Relaxed structures from a DFT study of gaseous SiH3(Me-amd); name: (N,N'-dimethylacetamidinato)silane

They can include metastable forms and fragments. An ion may have rearranged or come apart. Learned potentials proposed many of the starting structures.

The cation of SiH3(Me-amd) (4 C, 12 H, 2 N and 1 Si atoms, charge +1, doublet), relaxed in ωB97X-D3(BJ):
19
pbc="F F F"
Si -0.169 -0.236 -2.581
H -0.036 -1.534 -3.278
H 1.057 0.601 -2.682
H 1.014 1.395 -0.927
C -1.243 -1.834 -0.607
N -0.405 -0.64 -0.85
C -0.001 0.09 0.198
C -0.391 -0.317 1.585
N 0.734 1.173 0.018
C 1.231 2.076 1.062
H -2.157 -1.575 -0.056
H -1.54 -2.26 -1.573
H -0.68 -2.602 -0.058
H 0.083 0.308 2.348
H -1.483 -0.243 1.699
H -0.109 -1.364 1.765
H 1.934 1.561 1.731
H 1.762 2.897 0.564
H 0.4 2.503 1.641

The anion of SiH3(Me-amd) (4 C, 12 H, 2 N and 1 Si atoms, charge -1, doublet), relaxed in ωB97X-D3(BJ):
19
pbc="F F F"
Si -0.709 0.244 -1.629
H -1.846 -0.593 -2.298
H 0.125 0.334 -2.896
H -1.502 1.538 -1.506
C -1.526 -1.801 0.362
N -0.613 -0.865 -0.21
C 0.269 -0.059 0.533
C 1.191 -0.651 1.565
N 0.726 0.794 -0.474
C 1.141 2.132 -0.173
H -2.148 -1.356 1.172
H -2.209 -2.153 -0.429
H -1.022 -2.693 0.792
H 1.769 0.137 2.075
H 0.638 -1.216 2.334
H 1.921 -1.349 1.087
H 2.011 2.167 0.515
H 1.449 2.638 -1.107
H 0.336 2.752 0.288

The neutral form of SiH2(Me-amd) (4 C, 11 H, 2 N and 1 Si atoms, doublet), relaxed in ωB97X-D3(BJ):
18
pbc="F F F"
Si 1.344 0.994 1.724
H 2.302 0.301 2.653
H 0.262 1.605 2.549
C 1.135 -1.738 0.864
N 0.744 -0.345 0.741
C -0.127 0.093 -0.241
C -0.801 -0.932 -1.116
N -0.268 1.364 -0.287
C -1.176 2.007 -1.214
H 0.283 -2.387 1.129
H 1.592 -2.126 -0.062
H 1.879 -1.825 1.667
H -1.354 -1.659 -0.503
H -0.052 -1.494 -1.695
H -1.499 -0.461 -1.818
H -1.157 3.092 -1.035
H -2.221 1.67 -1.089
H -0.887 1.841 -2.267

The cation of SiH2(Me-amd) (4 C, 11 H, 2 N and 1 Si atoms, charge +1, singlet), relaxed in ωB97X-D3(BJ):
18
pbc="F F F"
Si 0.832 1.078 1.346
H 2.161 1.68 1.161
H 0.181 1.358 2.635
C 1.086 -1.964 1.025
N 0.668 -0.594 0.763
C -0.136 -0.166 -0.222
C -0.774 -1.017 -1.256
N -0.239 1.161 -0.074
C -1.005 2.099 -0.886
H 0.217 -2.607 1.227
H 1.653 -2.37 0.174
H 1.736 -1.972 1.908
H -1.413 -1.768 -0.767
H 0.006 -1.557 -1.816
H -1.378 -0.424 -1.953
H -0.842 3.112 -0.497
H -2.081 1.877 -0.835
H -0.67 2.074 -1.934

The anion of SiH2(Me-amd) (4 C, 11 H, 2 N and 1 Si atoms, charge -1, singlet), relaxed in ωB97X-D3(BJ):
18
pbc="F F F"
Si 0.767 -1.818 -1.862
H -0.258 -2.966 -1.763
H 1.914 -2.66 -1.27
C 0.123 -1.845 0.918
N 0.29 -1.001 -0.255
C -0.023 0.307 -0.057
C 0.141 1.255 -1.228
N -0.439 0.716 1.107
C -0.748 2.118 1.267
H 0.71 -1.461 1.771
H -0.931 -1.871 1.249
H 0.451 -2.862 0.671
H 0.508 0.73 -2.118
H -0.824 1.733 -1.465
H 0.846 2.059 -0.96
H -1.556 2.478 0.594
H 0.122 2.789 1.099
H -1.092 2.298 2.3
